Relaxed structures: P63/mmc TaS2(0001) on Pm-3m HoHg(111)

7 cells of TaS2(0001) on 3 of HoHg(111), with [1-540] along [1-21]; the film is strained by +2.0% and +2.0% in the plane and −1.5% along its normal. The learned potential PET-MAD placed the film on the substrate, for up to three pairs of terminations. DFT then relaxed up to 6 Å on each side of the interface, with the rest of the substrate held and the rest of the film rigid, and the same atoms of each slab alone.

The interface (18 Hg, 18 Ho, 28 S and 14 Ta atoms), relaxed in r2SCAN+rVV10:
78
Lattice="0 8.9651 0 -7.764 -4.4826 0 0 0 36" pbc="T T F"
Hg -2.592 -1.494 6.565
Hg -5.18 2.989 6.565
Hg -0.004 2.989 6.565
Ho -2.589 1.492 7.463
Ho -5.177 5.974 7.463
Ho -0.001 5.974 7.463
Hg -5.18 -0.001 8.422
Hg -0.004 -0.001 8.422
Hg -2.592 4.481 8.422
Ho -5.179 2.985 9.598
Ho -0.003 2.985 9.598
Ho -2.591 7.468 9.598
Hg -5.179 -2.986 10.661
Hg -2.591 1.497 10.661
Hg -0.003 5.979 10.661
Ho -5.176 0 11.737
Ho 0 0 11.737
Ho -2.588 4.483 11.737
Hg -2.588 -1.494 12.793
Hg -5.176 2.988 12.793
Hg 0 2.988 12.793
Ho -2.594 1.559 13.831
Ho -5.161 5.945 13.753
Ho -0.003 5.953 13.772
Hg -7.677 4.469 15.003
Hg -5.274 -0.031 15.061
Hg -2.598 4.538 15.185
Ho -2.591 -1.389 15.754
Ho -0.072 2.915 15.975
Ho -5.116 2.961 15.989
Hg -7.691 1.447 16.793
Hg -5.222 5.947 16.802
Hg -2.623 1.343 16.933
Ho -2.517 5.552 18.399
Ho -0.149 8.665 18.358
Ho -5.274 -0.449 18.535
S -7.222 -1.2 20.204
S -0.584 6.52 20.205
S -3.837 -1.875 20.252
S -1.646 0.748 20.287
S -4.955 1.452 20.258
S -2.773 3.857 20.321
S -6.09 4.556 20.276
Ta -5.734 -2.472 21.807
Ta -3.495 0.079 21.815
Ta -6.828 0.725 21.779
Ta -1.25 2.65 21.844
Ta -2.388 5.833 21.847
Ta -0.187 8.412 21.844
Ta -4.636 3.29 21.87
S -3.883 -1.83 23.323
S -7.174 -1.165 23.319
S -1.665 0.736 23.346
S -4.994 1.351 23.326
S -0.536 6.483 23.321
S -2.758 3.923 23.362
S -6.106 4.598 23.35
S -7.579 -3.092 26.298
S -2.033 -1.171 26.298
S -5.361 -0.531 26.298
S -3.143 2.031 26.298
S -6.47 2.671 26.298
S -0.924 4.592 26.298
S -4.252 5.233 26.298
Ta -5.731 -2.454 27.821
Ta -3.512 0.107 27.821
Ta -6.84 0.747 27.821
Ta -1.294 2.669 27.821
Ta -4.622 3.309 27.821
Ta -2.403 5.87 27.821
Ta -0.185 8.432 27.821
S -7.582 -3.096 29.36
S -2.037 -1.175 29.36
S -5.364 -0.535 29.36
S -3.146 2.026 29.36
S -6.473 2.667 29.36
S -0.927 4.588 29.36
S -4.255 5.228 29.36

The strained slab of P63/mmc TaS2(0001) alone (28 S and 14 Ta atoms), relaxed in r2SCAN+rVV10:
42
Lattice="0 8.9651 0 -7.764 -4.4826 0 0 0 22.4" pbc="T T F"
S -3.864 -1.839 6.641
S -7.192 -1.201 6.643
S -1.646 0.72 6.642
S -4.974 1.362 6.642
S -2.755 3.922 6.641
S -6.084 4.563 6.642
S -0.538 6.483 6.642
Ta -5.703 -2.469 8.18
Ta -3.488 0.094 8.179
Ta -6.814 0.735 8.179
Ta -1.272 2.655 8.179
Ta -4.597 3.298 8.179
Ta -2.383 5.857 8.179
Ta -0.161 8.417 8.179
S -3.863 -1.838 9.71
S -7.191 -1.2 9.707
S -1.645 0.722 9.708
S -4.972 1.363 9.708
S -2.754 3.924 9.709
S -6.083 4.565 9.709
S -0.537 6.484 9.708
S -7.578 -3.108 12.69
S -5.36 -0.547 12.69
S -3.141 2.015 12.69
S -6.469 2.655 12.69
S -0.923 4.576 12.69
S -4.25 5.216 12.69
S -2.032 7.778 12.69
Ta -5.729 -2.471 14.213
Ta -3.511 0.091 14.213
Ta -6.839 0.731 14.213
Ta -1.293 2.652 14.213
Ta -4.62 3.292 14.213
Ta -2.402 5.854 14.213
Ta -0.184 8.415 14.213
S -7.581 -3.113 15.753
S -5.363 -0.551 15.753
S -3.144 2.01 15.753
S -6.472 2.651 15.753
S -0.926 4.572 15.753
S -4.254 5.212 15.753
S -2.035 7.773 15.753

The interface (18 Hg, 18 Ho, 28 S and 14 Ta atoms), relaxed in r2SCAN+rVV10:
78
Lattice="0 8.9651 0 -7.764 -4.4826 0 0 0 35.84" pbc="T T F"
Ho -5.183 -0.006 6.584
Ho -2.595 4.477 6.584
Ho -0.007 8.959 6.584
Hg -5.181 2.984 7.312
Hg -0.005 2.984 7.312
Hg -2.593 7.466 7.312
Ho -2.593 1.486 8.612
Ho -5.181 5.968 8.612
Ho -0.005 5.968 8.612
Hg -5.181 -0.002 9.675
Hg -0.005 -0.002 9.675
Hg -2.593 4.481 9.675
Ho -5.177 2.985 10.831
Ho -0.001 2.985 10.831
Ho -2.589 7.467 10.831
Hg -5.176 -2.988 11.894
Hg -2.588 1.494 11.894
Hg 0 5.977 11.894
Ho -5.176 0 12.951
Ho 0 0 12.951
Ho -2.588 4.483 12.951
Hg -7.754 -1.459 14.115
Hg -5.158 2.965 14.135
Hg -2.626 -1.493 14.157
Ho -2.58 1.543 15.062
Ho -5.147 5.957 15.069
Ho -0.046 5.957 15.07
Hg -0.007 0.002 15.892
Hg -5.156 0.012 15.992
Hg -2.594 4.479 16.212
Hg -1.805 1.37 17.807
Hg -5.7 5.379 17.815
Hg -0.242 6.732 17.818
Ho -3.421 -1.459 18.114
Ho -7.301 -0.785 18.107
Ho -4.777 2.264 18.109
S -5.169 -0.001 19.925
S -7.415 -2.563 20.139
S -1.827 -0.659 20.14
S -6.266 3.225 20.143
S -2.996 2.602 20.156
S -0.744 5.068 20.152
S -4.002 5.781 20.154
Ta -3.696 -1.263 21.684
Ta -7.002 -0.645 21.684
Ta -1.518 1.272 21.704
Ta -4.813 1.9 21.685
Ta -2.579 4.485 21.732
Ta -5.893 5.162 21.702
Ta -0.339 7.004 21.706
S -7.409 -2.553 23.192
S -1.84 -0.651 23.194
S -5.174 0.003 23.173
S -2.98 2.561 23.211
S -6.27 3.222 23.191
S -0.716 5.11 23.215
S -4.058 5.795 23.212
S -5.549 -1.89 26.145
S -0.003 0.032 26.145
S -3.331 0.672 26.145
S -6.658 1.312 26.145
S -1.112 3.233 26.145
S -4.44 3.874 26.145
S -2.221 6.435 26.145
Ta -3.7 -1.252 27.669
Ta -7.028 -0.612 27.669
Ta -1.482 1.31 27.669
Ta -4.81 1.95 27.669
Ta -2.591 4.511 27.669
Ta -5.919 5.152 27.669
Ta -0.373 7.073 27.669
S -5.552 -1.894 29.208
S -0.006 0.027 29.208
S -3.334 0.668 29.208
S -6.661 1.308 29.208
S -1.116 3.229 29.208
S -4.443 3.869 29.208
S -2.225 6.431 29.208
